Relaxed point defects in Ag2CdZn3Ga2S8 (P1)

Each is one defect in a periodic cell, named by the atoms that it adds and removes. Nearby atoms may have rearranged, and its site needn't be the most stable one. Unless it was free, the lattice is the bulk crystal's, which may come from another functional.

S in place of one Cd atom (Ag8Cd3Ga8S33Zn12, charge +1, atomic moments summing to 0.7 μB), relaxed in r2SCAN:
64
Lattice="-6.4215 6.6469 7.9221 -6.4219 -6.6708 -7.9201 6.4132 -6.6933 7.9127" pbc="T T T"
S -4.2 -6.935 -3.943
S -7.142 -4.56 -3.788
Ag -3.203 -4.601 -3.791
Zn -3.231 -7.795 -1.976
Zn -6.453 -3.335 -1.924
S -4.119 -3.308 -1.8
S -0.924 -11.087 -0.123
Ag -6.338 -6.64 -0.144
S -7.392 -4.353 -0.073
S -3.851 -6.623 -0.004
Ga -3.225 -4.396 0.002
S -0.953 -4.357 -0.041
Zn -3.209 -7.827 1.932
S -3.892 -3.331 1.903
Cd -0.095 -10.031 2.005
Cd -6.418 -3.322 2.004
Zn -9.654 -1.108 2.001
Zn -3.241 -1.076 1.976
S -0.887 -7.637 2.116
Cd -0.043 -3.344 2.069
S -7.325 -0.97 2.108
S -0.904 -0.962 2.088
S -4.157 -6.998 3.944
S 2.241 -6.945 3.972
Ga -0.052 -6.778 4.041
S -7.131 -4.732 4.01
Ag -3.261 -4.61 4.026
Ag 3.169 -4.569 4.027
S -4.181 -0.281 3.981
Ga -6.474 -0.114 4.046
Ga -0.065 -0.063 3.993
Ag -3.252 2.1 4.026
S -0.717 -4.598 4.188
S -7.141 2.009 4.209
S -7.315 -1.321 5.792
S -0.907 -1.194 5.792
Zn -3.238 -7.853 5.943
S -0.883 -7.842 5.882
Zn -6.469 -3.482 5.9
Zn 0.08 -3.277 5.899
Zn -3.262 -1.156 5.937
Zn 3.153 -7.833 5.96
Zn -6.425 3.228 6
S -4.12 -3.346 6.08
S 2.365 -3.319 6.099
S -4.092 3.346 6.104
Ag -6.349 -6.797 7.812
Ag -6.406 -0.077 7.81
S -3.828 -6.631 7.912
Ag 0.003 -6.554 7.919
S 2.528 -6.626 7.904
Ga -3.385 -4.397 7.943
Ga 3.225 -4.435 7.911
S -0.991 -4.087 7.925
S -3.885 0.044 7.897
Ga -3.246 2.268 7.921
S -0.42 -3.16 9.702
S 2.601 -3.387 9.811
S -0.954 -1.098 9.848
S -3.919 3.324 9.819
S -3.959 -3.393 9.871
Zn -3.411 -1.14 9.851
Ga 0.007 -0.208 11.949
S -0.911 -1.302 13.691

S in place of one Zn atom (Ag8Cd4Ga8S33Zn11, charge +2), relaxed in r2SCAN:
64
Lattice="-6.4215 6.6469 7.9221 -6.4219 -6.6708 -7.9201 6.4132 -6.6933 7.9127" pbc="T T T"
S -4.175 -6.912 -3.965
S -7.082 -4.583 -3.82
Ag -3.259 -4.584 -3.774
Zn -3.243 -7.795 -1.982
Zn -6.485 -3.375 -1.923
S -4.147 -3.304 -1.797
S -0.927 -11.024 -0.095
S -7.403 -4.411 -0.077
S -0.987 -4.355 -0.108
S -3.898 -6.622 -0.004
Ga -3.257 -4.403 -0.001
Ag -6.382 -0.052 -0.033
S -3.904 -3.341 1.898
Cd -0.135 -9.976 2.033
Zn -3.239 -7.734 1.96
Cd -0.03 -3.371 2
Cd -6.428 -3.347 1.984
Zn -9.654 -1.124 1.98
Zn -3.234 -1.096 1.986
S -0.899 -7.603 2.136
S -7.338 -1.001 2.114
S -0.898 -0.998 2.088
S -4.273 -6.957 3.946
S -4.19 -0.22 3.925
Ag -3.269 -4.599 4.038
Ag 3.124 -4.529 3.992
Ga -6.477 -0.129 4.024
Ga -0.046 -0.1 3.98
Ag -3.204 2.133 4.032
Ga -0.089 -6.756 4.106
S -7.172 -4.609 4.075
S -0.745 -4.587 4.102
S -7.151 2.051 4.118
S 2.185 -6.815 4.224
S -7.318 -1.229 5.83
S -0.895 -1.209 5.786
Zn -3.232 -1.131 5.834
S -0.969 -7.916 5.853
Zn -3.308 -7.81 5.945
Zn -6.467 -3.386 5.946
Zn 0.013 -3.343 5.897
Zn -6.453 3.279 5.966
Zn 3.099 -7.82 6.085
S -4.119 -3.31 6.079
S 2.337 -3.305 6.074
S -4.129 3.38 6.052
Ga -3.142 -4.466 7.74
S -3.974 0.115 7.658
S -0.908 -4.362 7.759
Ag 0.034 -0.062 7.836
Ga -3.251 2.287 7.846
S -3.894 -6.601 7.931
Ga 3.211 -4.399 7.883
Ag -6.395 -0.035 7.899
S 2.529 -6.592 7.981
S -3.737 -3.316 9.836
S 2.563 -3.316 9.787
S -3.922 3.321 9.761
Cd 0.09 -3.627 9.919
S -3.09 -1.337 9.881
S -1.019 -1.185 9.981
Ga -0.108 -0.076 12.065
S -0.962 -1.271 13.753
Ag 0.019 -0.08 15.773

S in place of one Zn atom (Ag8Cd4Ga8S33Zn11, charge +1, atomic moments summing to 0.7 μB), loosely relaxed in r2SCAN:
64
Lattice="-6.4215 6.6469 7.9221 -6.4219 -6.6708 -7.9201 6.4132 -6.6933 7.9127" pbc="T T T"
S -4.19 -6.937 -3.953
S -7.079 -4.573 -3.829
Ag -3.244 -4.629 -3.7
Zn -3.251 -7.807 -1.968
Zn -6.493 -3.352 -1.931
S -4.159 -3.288 -1.789
S -0.916 -11.014 -0.076
Ag -6.376 -6.712 -0.068
S -7.415 -4.392 -0.091
S -0.997 -4.324 -0.105
Ag -0.028 -6.672 -0.03
S -3.884 -6.606 -0.004
Ga -3.266 -4.381 0.002
Ag -6.37 -0.052 -0.036
S -3.925 -3.333 1.904
Cd -0.06 -9.945 2.039
Zn -3.232 -7.729 1.966
Cd -6.456 -3.353 1.985
Cd -0.031 -3.372 2.015
Zn -9.663 -1.116 1.974
Zn -3.235 -1.097 1.981
S -7.342 -0.995 2.114
S -0.903 -0.995 2.098
S -0.903 -7.6 2.158
S -4.276 -6.939 3.933
S -4.196 -0.237 3.922
Ag 3.124 -4.537 3.99
Ga -6.482 -0.141 4.034
Ga -0.06 -0.098 3.996
Ga -0.068 -6.727 4.122
S -7.174 -4.627 4.071
Ag -3.306 -4.577 4.067
S -0.777 -4.567 4.109
S -7.138 2.039 4.127
Ag -3.203 2.112 4.059
S 2.161 -6.829 4.172
S -7.325 -1.253 5.828
S -0.902 -1.198 5.804
S -0.981 -7.898 5.852
Zn -3.314 -7.787 5.927
Zn -6.462 -3.415 5.943
Zn 0.002 -3.342 5.907
Zn -3.244 -1.103 5.862
Zn 3.065 -7.783 6.029
Zn -6.461 3.303 5.965
S -4.138 3.414 6.037
S -4.122 -3.292 6.122
S 2.332 -3.309 6.093
S -4.015 0.181 7.631
Ga -3.171 -4.464 7.811
S -0.923 -4.371 7.76
Ga -3.267 2.312 7.831
S -3.902 -6.618 7.921
Ga 3.222 -4.398 7.896
S 2.542 -6.59 7.977
S -2.942 -1.454 9.651
S 2.591 -3.324 9.805
S -3.925 3.333 9.76
Cd 0.127 -3.679 9.911
S -3.706 -3.415 9.879
S -0.871 -1.236 9.977
Ga -0.137 -0.121 12.007
S -0.982 -1.259 13.746
Ag 0.008 -0.078 15.765

S in place of one Ga atom (Ag8Cd4Ga7S33Zn12, charge +1), loosely relaxed in r2SCAN:
64
Lattice="-6.4215 6.6469 7.9221 -6.4219 -6.6708 -7.9201 6.4132 -6.6933 7.9127" pbc="T T T"
S -4.169 -6.941 -3.921
Ag -3.279 -4.543 -3.864
S -7.1 -4.584 -3.813
Zn -3.266 -7.909 -1.958
Zn -6.46 -3.346 -1.963
S -4.083 -3.161 -1.897
S -0.983 -11.009 -0.11
S -7.368 -4.398 -0.119
S -1.125 -4.253 -0.064
S -3.923 -6.942 0.022
Ag -6.356 -6.758 -0.049
S -3.246 -4.259 0.027
S -3.798 -3.247 1.859
Cd -0.021 -10.029 1.995
Zn -3.248 -7.898 1.99
Cd -6.454 -3.383 1.983
Zn -9.66 -1.091 1.989
Zn -3.165 -0.915 1.985
S -0.914 -7.663 2.106
Cd 0.016 -3.314 2.109
S -7.315 -1.018 2.099
S -0.856 -0.957 2.099
S -4.181 -6.976 3.967
S 2.217 -6.923 3.956
Ga -0.075 -6.792 4.019
Ag -3.281 -4.599 4.044
Ag 3.221 -4.583 3.988
S -4.195 -0.307 3.985
Ga -6.488 -0.125 4.017
Ga -0.032 -0.09 4.041
S -7.081 -4.607 4.087
S -0.74 -4.616 4.107
S -7.147 2.055 4.103
Ag -3.217 2.052 4.107
S -0.92 -7.896 5.827
S -7.322 -1.21 5.832
S -0.914 -1.221 5.811
Zn 3.201 -7.684 5.932
Zn -6.47 3.337 5.882
Zn -3.277 -7.837 5.96
Zn -6.456 -3.368 5.963
Zn -0.037 -3.377 5.956
S 2.298 -3.413 6.039
Zn -3.255 -1.162 5.97
S -4.117 -3.337 6.083
S -4.143 3.338 6.108
S -0.967 -4.362 7.818
Ag -6.35 -6.672 7.86
Ag 0.032 -6.704 7.861
S -3.856 -6.64 7.921
S 2.54 -6.612 7.913
Ga -3.235 -4.425 7.895
Ga 3.169 -4.398 7.899
Ag -6.434 0.016 7.888
S -3.919 0.053 7.914
Ga -3.23 2.248 7.895
S -3.908 -3.361 9.799
S -3.898 3.322 9.788
S 2.51 -3.461 9.859
Cd -0.021 -3.366 9.922
Zn -3.257 -1.111 9.891
S -0.933 -1.011 10.038
Ga -0.042 -0.125 11.922
S -0.89 -1.204 13.753

S in place of one Ga atom (Ag8Cd4Ga7S33Zn12, charge +2, atomic moments summing to 0.7 μB), loosely relaxed in r2SCAN:
64
Lattice="-6.4215 6.6469 7.9221 -6.4219 -6.6708 -7.9201 6.4132 -6.6933 7.9127" pbc="T T T"
S -4.158 -6.919 -3.932
S -7.076 -4.571 -3.816
Ag -3.274 -4.513 -3.827
Zn -3.235 -7.942 -2.034
Zn -6.527 -3.371 -1.945
S -4.033 -3.216 -1.737
S -0.973 -11.009 -0.106
Ag -6.347 -6.67 -0.057
S -7.399 -4.411 -0.093
S -1.135 -4.22 -0.089
S -3.996 -7.084 -0.006
Ag -0.044 -6.596 -0.05
S -3.241 -4.184 0.013
S -3.815 -3.239 1.762
Cd -0.011 -10.005 1.981
Zn -3.241 -7.919 2.026
Cd -6.536 -3.382 2.023
Zn -9.662 -1.085 1.976
Zn -3.142 -0.866 1.968
S -0.922 -7.647 2.099
Cd 0.015 -3.306 2.121
S -7.316 -1.008 2.086
S -0.847 -0.946 2.104
S -4.175 -6.971 3.966
S 2.212 -6.991 3.978
Ga -0.081 -6.794 4.022
Ag -3.282 -4.601 4.046
Ag 3.212 -4.643 3.989
S -4.188 -0.341 3.973
Ga -6.482 -0.129 4.004
Ga -0.02 -0.084 4.044
S -7.087 -4.607 4.118
S -0.749 -4.616 4.106
S -7.15 2.048 4.094
Ag -3.203 2.016 4.102
S -0.908 -7.904 5.838
S -7.312 -1.207 5.825
S -0.901 -1.203 5.826
Zn -6.448 3.342 5.844
Zn -3.272 -7.84 5.965
Zn 3.238 -7.659 5.953
Zn -6.434 -3.357 5.985
Zn -0.042 -3.375 5.954
S 2.297 -3.422 6.029
Zn -3.25 -1.158 5.98
S -4.102 -3.335 6.085
S -4.133 3.328 6.098
S -0.964 -4.354 7.817
Ag -6.345 -6.675 7.853
Ag 0.028 -6.684 7.858
S -3.855 -6.639 7.914
S 2.533 -6.6 7.906
Ga -3.231 -4.426 7.902
Ga 3.183 -4.393 7.893
S -3.947 0.047 7.919
Ga -3.274 2.236 7.905
S -3.9 -3.367 9.816
S -3.902 3.317 9.804
S 2.509 -3.469 9.859
Cd -0.028 -3.366 9.919
Zn -3.253 -1.118 9.884
S -0.921 -0.996 10.015
Ga -0.036 -0.119 11.91
S -0.873 -1.203 13.739

Ag in place of one S atom (Ag9Cd4Ga8S31Zn12, charge +1), relaxed in r2SCAN:
64
Lattice="-6.4215 6.6469 7.9221 -6.4219 -6.6708 -7.9201 6.4132 -6.6933 7.9127" pbc="T T T"
S -4.196 -7.006 -3.964
S -7.077 -4.601 -3.836
Ag -3.135 -4.817 -3.525
Zn -3.252 -7.887 -1.985
Zn -6.454 -3.355 -1.971
S -4.102 -3.308 -1.803
S -0.957 -11.043 -0.132
Ag -6.337 -6.693 -0.092
S -7.377 -4.359 -0.121
S -0.952 -4.339 -0.124
S -3.84 -6.647 -0.029
Ga -3.221 -4.428 0.003
Ag -12.77 -0.046 -0.024
S -3.89 -3.368 1.905
Zn -9.636 -1.123 1.948
Cd 0.056 -10.124 1.96
Zn -3.219 -7.793 1.953
Cd -6.426 -3.375 1.998
Cd -0.008 -3.356 1.988
Zn -3.243 -1.112 1.982
S -0.874 -7.748 2.071
S -7.306 -1.009 2.092
S -0.913 -1.001 2.104
S 2.229 -7.163 3.932
S -4.141 -6.92 3.949
Ag 3.159 -4.734 3.944
Ga -0.091 -6.823 3.978
S -4.171 -0.266 3.981
Ga -6.466 -0.129 4
Ga -0.067 -0.129 4.014
Ag -3.206 2.101 4.005
S -7.141 -4.625 4.087
S -0.663 -4.64 4.074
Ag -3.217 -4.526 4.107
S -7.109 2.073 4.07
S -0.887 -7.887 5.816
S -7.324 -1.225 5.803
S -0.896 -1.237 5.822
Zn -6.45 -3.378 5.937
Zn -3.24 -1.207 5.926
Zn -6.432 3.304 5.94
Zn -3.241 -7.756 5.955
Zn 3.235 -7.834 6.014
Zn -0.039 -3.408 5.96
S 2.314 -3.403 6.024
S -4.093 3.414 6.025
S -4.13 -3.347 6.161
S -1.047 -4.359 7.813
S -3.894 0.135 7.836
Ga -3.227 2.347 7.815
Ag 0.038 -6.66 7.861
S -3.869 -6.627 7.942
S 2.547 -6.642 7.916
Ga 3.191 -4.428 7.873
Ag -6.41 -0.049 7.857
Ga -3.359 -4.35 8.114
S 2.519 -3.357 9.769
S -3.886 3.293 9.78
Cd 0.003 -3.428 9.853
Zn -3.04 -0.383 9.862
S -0.861 -1.007 10.022
Ag -3.671 -3.009 10.266
Ga 0.002 -0.105 11.945
S -0.868 -1.229 13.728

Ag in place of one S atom (Ag9Cd4Ga8S31Zn12, charge +3), relaxed in r2SCAN:
64
Lattice="-6.4215 6.6469 7.9221 -6.4219 -6.6708 -7.9201 6.4132 -6.6933 7.9127" pbc="T T T"
S -4.22 -6.849 -3.861
S -7.18 -4.606 -3.87
Ag -3.232 -4.531 -3.925
Zn -6.472 -3.463 -2.044
Zn -3.292 -7.732 -1.89
S -4.124 -3.281 -1.85
S -0.995 -10.946 -0.077
Ag -6.446 -6.636 -0.07
S -0.998 -4.367 -0.106
S -7.406 -4.278 -0.087
S -3.955 -6.557 0
Ga -3.241 -4.399 -0.03
Ag -5.445 -1.848 0.064
Zn -3.266 -7.687 1.907
S -3.931 -3.287 1.869
Cd -0.133 -9.938 2.026
Cd -0.132 -3.415 2.028
Zn -3.201 -1.012 2.005
S -0.945 -7.571 2.081
S -7.403 -1.092 2.144
S -0.878 -1.024 2.134
Cd -6.484 -3.553 2.163
Zn -9.57 -1.56 2.621
S -4.233 -6.867 3.894
S -4.225 -0.189 3.929
S 2.185 -6.872 4.017
Ga -0.091 -6.723 3.989
Ag -3.25 -4.538 4.034
Ga -6.505 -0.075 4.007
Ga -0.097 -0.101 4.033
S -7.166 2.08 4.045
Ag -3.292 2.184 4.047
Ag 3.134 -4.512 4.099
S -7.188 -4.65 4.234
S -0.758 -4.576 4.169
Zn -3.191 -8.287 5.289
S -0.985 -7.955 5.73
S -7.376 -1.163 5.801
S -0.956 -1.167 5.834
Zn 3.179 -7.759 5.921
Zn -0.031 -3.289 5.937
Zn -3.291 -1.023 5.881
Zn -6.542 3.228 5.94
Zn -6.534 -3.293 5.999
S -4.185 -3.231 6.006
S 2.279 -3.243 6.102
S -4.214 3.293 6.138
Ag 5.832 -6.701 7.834
Ag -0.983 -6.616 7.826
S -1.047 -4.187 7.848
Ag -6.369 -0.04 7.834
S 2.559 -6.55 7.912
Ga 3.141 -4.311 7.909
Ga -3.188 -3.662 7.901
S -3.884 0.048 7.905
Ga -3.235 2.235 7.904
S 2.508 -3.268 9.819
S -4.019 3.196 9.815
S -4.002 -3.238 9.874
Cd 0.006 -3.261 9.985
Zn -3.291 -0.971 9.954
S -0.968 -0.939 9.999
Ga -0.108 -0.139 11.923
S -0.912 -1.299 13.688

Ag in place of one S atom (Ag9Cd4Ga8S31Zn12, charge -1), relaxed in r2SCAN:
64
Lattice="-6.4215 6.6469 7.9221 -6.4219 -6.6708 -7.9201 6.4132 -6.6933 7.9127" pbc="T T T"
S -4.218 -6.927 -3.963
Ag -3.192 -4.572 -3.886
S -7.176 -4.62 -3.841
Zn -3.317 -7.812 -1.986
Zn -6.46 -3.425 -1.972
S -4.132 -3.387 -1.804
S -1.006 -11.192 -0.176
S -7.408 -4.365 -0.094
S -0.992 -4.375 -0.058
S -3.904 -6.653 -0.003
Ga -3.267 -4.443 0.015
Cd -0.049 -10.176 1.922
Zn -3.129 -7.819 1.899
S -3.91 -3.354 1.911
Cd -6.457 -3.28 1.984
Cd -0.024 -3.343 2.03
Zn -9.676 -1.091 1.952
Zn -3.226 -1.111 1.993
S -0.886 -0.957 1.965
S -0.807 -7.76 2.057
S -7.347 -0.908 2.131
S -3.983 -7.045 3.889
Ga -0.087 -0.115 3.942
S 2.257 -7.039 4.007
Ga -0.021 -6.844 3.995
Ag 3.161 -4.662 4.013
S -7.159 -4.464 4.045
S -4.197 -0.277 3.982
S -0.7 -4.653 4.078
Ag -3.274 -4.647 4.112
Ga -6.494 -0.05 4.051
Ag -3.316 2.128 4.07
S -7.082 2.146 4.164
Ga -5.748 -6.059 5.178
S -0.85 -7.944 5.817
S -0.907 -1.238 5.761
Zn -3.19 -7.846 5.928
Zn -0.052 -3.408 5.933
Zn -6.598 -3.294 5.939
Zn -3.258 -1.17 5.945
S -7.38 -1.131 5.862
Zn 3.265 -7.935 6.112
S -4.18 -3.324 6.107
S 2.29 -3.345 6.068
S -4.184 3.375 6.122
Zn -6.589 3.507 6.106
Ag -0.01 -6.695 7.849
S -1.016 -4.365 7.793
S -3.931 -6.701 7.908
S 2.485 -6.656 7.943
Ga -3.296 -4.5 7.883
Ga 3.151 -4.441 7.886
Ag -0.015 -0.076 7.891
Ag -6.33 -0.015 7.878
S -3.851 0.038 7.892
Ga -3.263 2.267 7.896
S -3.943 -3.428 9.788
S 2.502 -3.371 9.773
S -3.909 3.311 9.817
Cd -0.06 -3.316 9.895
Zn -3.23 -1.184 9.854
S -0.965 -1.001 10.065
Ag -1.09 -1.298 12.5
Ag -0.621 -0.588 15.065

Ag in place of one S atom (Ag9Cd4Ga8S31Zn12, charge -3), relaxed in r2SCAN:
64
Lattice="-6.4215 6.6469 7.9221 -6.4219 -6.6708 -7.9201 6.4132 -6.6933 7.9127" pbc="T T T"
S -4.22 -7.058 -4.015
S -7.295 -4.69 -3.848
Ag -3.117 -4.883 -3.533
Zn -6.454 -3.363 -2.162
Zn -3.19 -7.797 -1.983
S -4.111 -3.291 -1.855
Ag -6.332 -6.588 -0.394
S -0.969 -4.324 -0.188
S -7.389 -4.208 -0.246
S -3.85 -6.586 -0.057
S -10.341 -0.283 -0.142
Ga -3.241 -4.377 -0.021
Ag -6.343 -0.197 0.095
S -1.015 -10.93 0.196
S -3.94 -3.385 1.894
Cd 0.029 -3.354 1.902
Zn -9.643 -1.203 1.864
Zn -3.323 -7.803 1.983
Zn -3.249 -1.133 1.981
S -0.906 -1.015 2.046
S -1.006 -7.645 2.11
Cd -6.511 -3.76 2.115
Cd 0.364 -9.919 2.23
S -7.317 -1.242 2.167
Ag -3.399 2.085 3.693
S -4.116 -6.901 4.017
Ga -0.067 -6.731 3.957
S -0.727 -4.557 3.969
S -4.168 -0.361 4.005
Ga -6.467 -0.192 4.006
Ga -0.101 -0.125 3.975
S -7.096 1.987 3.955
S 2.231 -6.692 4.065
Ga -6.381 -6.638 4.144
Ag -3.272 -4.467 4.21
S -7.014 -4.481 4.503
S -0.862 -7.893 5.755
Zn 0.076 -3.459 5.845
S -0.898 -1.314 5.753
Zn -6.478 3.219 5.8
Zn -3.209 -8.02 5.856
Zn 3.135 -7.762 5.905
S -7.276 -1.161 5.908
S -4.136 3.203 5.927
Zn -3.254 -1.272 6.022
S 2.393 -3.28 6.076
S -4.046 -3.4 6.339
Zn -6.345 -3.281 6.35
S -0.736 -4.563 7.606
Ag -6.43 -6.592 7.775
Ga -3.219 2.211 7.765
S 2.602 -6.632 7.937
S -3.787 0.025 7.937
Ga 3.127 -4.338 7.984
Ag -6.289 -0.014 8.009
Ga -3.053 -4.788 8.227
S 2.119 -3.229 9.707
Cd -0.836 -2.951 9.676
S -3.873 3.211 9.728
S -0.708 -0.002 9.971
Ag -3.484 -3.296 10.092
Zn -2.903 -0.924 10.076
Ag -3.054 2.225 11.937
S -0.92 -1.285 13.658

Ag in place of one S atom (Ag9Cd4Ga8S31Zn12, charge +2, atomic moments summing to 0.6 μB), relaxed in r2SCAN:
64
Lattice="-6.4215 6.6469 7.9221 -6.4219 -6.6708 -7.9201 6.4132 -6.6933 7.9127" pbc="T T T"
S -4.223 -6.844 -3.856
S -7.197 -4.62 -3.864
Ag -3.226 -4.531 -3.937
Zn -6.475 -3.473 -2.046
Zn -3.286 -7.721 -1.892
S -4.125 -3.28 -1.848
S -1.002 -10.92 -0.086
S -1.004 -4.376 -0.112
S -7.413 -4.273 -0.081
S -3.984 -6.55 -0.006
Ga -3.247 -4.399 -0.028
Ag -5.408 -1.872 0.08
Zn -3.265 -7.674 1.892
S -3.92 -3.295 1.88
Cd -0.094 -9.952 2.025
Cd -0.149 -3.419 2.029
Zn -3.204 -1.004 2.015
S -0.947 -7.58 2.082
S -0.88 -1.024 2.127
Cd -6.474 -3.575 2.174
S -7.4 -1.12 2.173
Zn -9.57 -1.559 2.638
S -4.237 -6.878 3.883
S -4.215 -0.152 3.929
S 2.184 -6.847 4.026
Ga -0.092 -6.722 3.988
Ga -6.497 -0.07 4.016
Ga -0.104 -0.115 4.043
S -7.16 2.083 4.03
Ag -3.303 2.236 4.047
Ag -3.24 -4.566 4.075
Ag 3.107 -4.481 4.082
S -7.225 -4.672 4.225
S -0.75 -4.576 4.169
Zn -3.181 -8.315 5.249
S -0.986 -7.976 5.711
S -7.376 -1.16 5.805
S -0.974 -1.189 5.823
Zn 3.172 -7.748 5.921
Zn -3.336 -1.098 5.874
Zn -6.556 3.227 5.928
Zn -6.508 -3.301 5.974
S -4.215 -3.283 5.975
Zn -0.032 -3.319 5.989
S 2.284 -3.226 6.1
S -4.232 3.306 6.15
Ag -0.991 -6.708 7.841
Ag 5.839 -6.67 7.838
S -1.009 -4.305 7.83
Ag -6.349 -0.047 7.842
S 2.572 -6.545 7.918
Ga 3.146 -4.3 7.901
Ga -2.969 -3.121 7.892
Ag -0.07 0.011 7.859
S -3.878 0.064 7.916
Ga -3.249 2.237 7.911
S 2.507 -3.253 9.807
S -4.04 3.221 9.806
S -4.02 -3.293 9.898
Cd -0.008 -3.304 9.904
Zn -3.324 -1.058 9.98
S -0.983 -0.97 10.017
Ga -0.115 -0.152 11.92
S -0.916 -1.295 13.703

Ag in place of one S atom (Ag9Cd4Ga8S31Zn12, charge -2, atomic moments summing to 0.6 μB), relaxed in r2SCAN:
64
Lattice="-6.4215 6.6469 7.9221 -6.4219 -6.6708 -7.9201 6.4132 -6.6933 7.9127" pbc="T T T"
S -4.209 -6.931 -3.964
Ag -3.189 -4.557 -3.859
S -7.16 -4.617 -3.844
Zn -3.315 -7.819 -1.981
Zn -6.438 -3.421 -1.973
S -4.122 -3.339 -1.801
S -1.01 -11.189 -0.16
S -7.356 -4.376 -0.086
S -0.977 -4.382 -0.088
S -3.908 -6.639 -0.018
Ga -3.251 -4.428 -0.008
Cd -0.052 -10.156 1.919
Zn -3.183 -7.813 1.904
S -3.892 -3.349 1.901
Zn -9.682 -1.102 1.94
S -0.864 -7.764 2.026
Cd -0.03 -3.351 1.999
Cd -6.435 -3.285 1.995
Zn -3.234 -1.101 1.989
S -0.89 -0.957 1.972
S -7.356 -0.926 2.107
S -3.97 -7.013 3.907
Ga -0.061 -6.826 3.949
Ga -0.078 -0.111 3.938
S 2.197 -7.015 3.977
Ag 3.172 -4.675 4.018
S -7.157 -4.477 4.033
S -4.206 -0.295 3.987
Ga -6.514 -0.073 4.035
Ag -3.297 2.101 4.046
Ag -3.287 -4.605 4.12
S -0.719 -4.622 4.072
S -7.076 2.11 4.191
Ga -5.75 -6.074 5.244
S -0.857 -7.948 5.79
S -0.912 -1.225 5.757
Zn -3.189 -7.876 5.926
Zn -0.053 -3.4 5.932
Zn -6.602 -3.324 5.935
S -7.381 -1.157 5.855
Zn -3.264 -1.158 5.962
Zn 3.281 -7.825 6.075
S -4.188 -3.306 6.121
S 2.287 -3.348 6.077
S -4.095 3.322 6.116
Zn -6.495 3.574 6.108
Ag 5.795 -7.316 7.162
Ag -0.044 -6.692 7.818
S -1.017 -4.352 7.798
S -3.936 -6.701 7.901
Ga -3.297 -4.501 7.883
Ga 3.148 -4.443 7.906
Ag -0.017 -0.102 7.901
Ag -6.334 -0.025 7.866
S -3.851 0.034 7.912
Ga -3.21 2.252 7.899
S 2.435 -6.628 7.987
S -3.945 -3.438 9.797
S 2.481 -3.365 9.783
S -3.906 3.302 9.811
Cd -0.083 -3.344 9.942
Zn -3.244 -1.182 9.878
S -0.979 -1.026 10.059
Ag -1.065 -1.292 12.509

Ag in place of one Cd atom (Ag9Cd3Ga8S32Zn12, charge -1), relaxed in r2SCAN:
64
Lattice="-6.4215 6.6469 7.9221 -6.4219 -6.6708 -7.9201 6.4132 -6.6933 7.9127" pbc="T T T"
S -4.192 -6.935 -3.94
Ag -3.226 -4.561 -3.897
S -7.125 -4.59 -3.821
Zn -3.265 -7.822 -1.96
Zn -6.456 -3.355 -1.969
S -4.116 -3.312 -1.832
S -0.967 -11.035 -0.117
S -7.387 -4.35 -0.107
S -0.968 -4.328 -0.098
Ag -6.38 -6.718 -0.021
S -3.868 -6.612 -0.004
Ga -3.239 -4.402 -0.024
S -3.912 -3.33 1.875
Cd -0.034 -10.032 1.989
Zn -3.249 -7.805 1.975
Cd -6.453 -3.373 2.019
Cd -0.017 -3.35 2.011
Zn -9.66 -1.095 1.975
Zn -3.254 -1.073 1.978
S -0.909 -7.658 2.108
S -7.331 -1.009 2.115
S -0.914 -0.984 2.114
S -4.198 -6.951 3.971
S 2.225 -6.944 3.98
Ga -0.064 -6.779 4.02
Ag -3.258 -4.584 4.032
Ag 3.172 -4.573 4.04
S -4.199 -0.278 3.985
Ga -6.503 -0.087 4.031
Ga -0.06 -0.097 4.024
Ag -3.257 2.101 4.017
S -7.13 -4.624 4.105
S -0.712 -4.602 4.093
S -7.132 2.057 4.087
S -0.914 -7.89 5.82
S -7.336 -1.234 5.828
S -0.902 -1.21 5.82
Zn -3.272 -7.836 5.945
Zn -6.477 3.265 5.914
Zn 3.164 -7.819 5.957
Zn -6.46 -3.387 5.95
Zn -0.068 -3.395 5.988
Zn -3.254 -1.15 5.951
S -4.124 -3.326 6.082
S 2.287 -3.325 6.084
S -4.123 3.345 6.09
S -0.979 -4.351 7.836
Ag -6.384 -6.734 7.861
Ag 0.025 -6.67 7.876
S -3.877 -6.64 7.912
S 2.546 -6.618 7.911
Ga -3.215 -4.417 7.884
Ga 3.175 -4.386 7.914
Ag -6.384 -0.033 7.865
S -3.875 0.042 7.916
Ga -3.239 2.254 7.888
S -3.93 -3.359 9.786
S 2.538 -3.349 9.799
S -3.902 3.32 9.796
Ag 0.016 -3.366 9.935
Zn -3.216 -1.12 9.906
S -0.923 -1.008 10.024
Ga -0.084 -0.15 11.909
S -0.912 -1.245 13.74
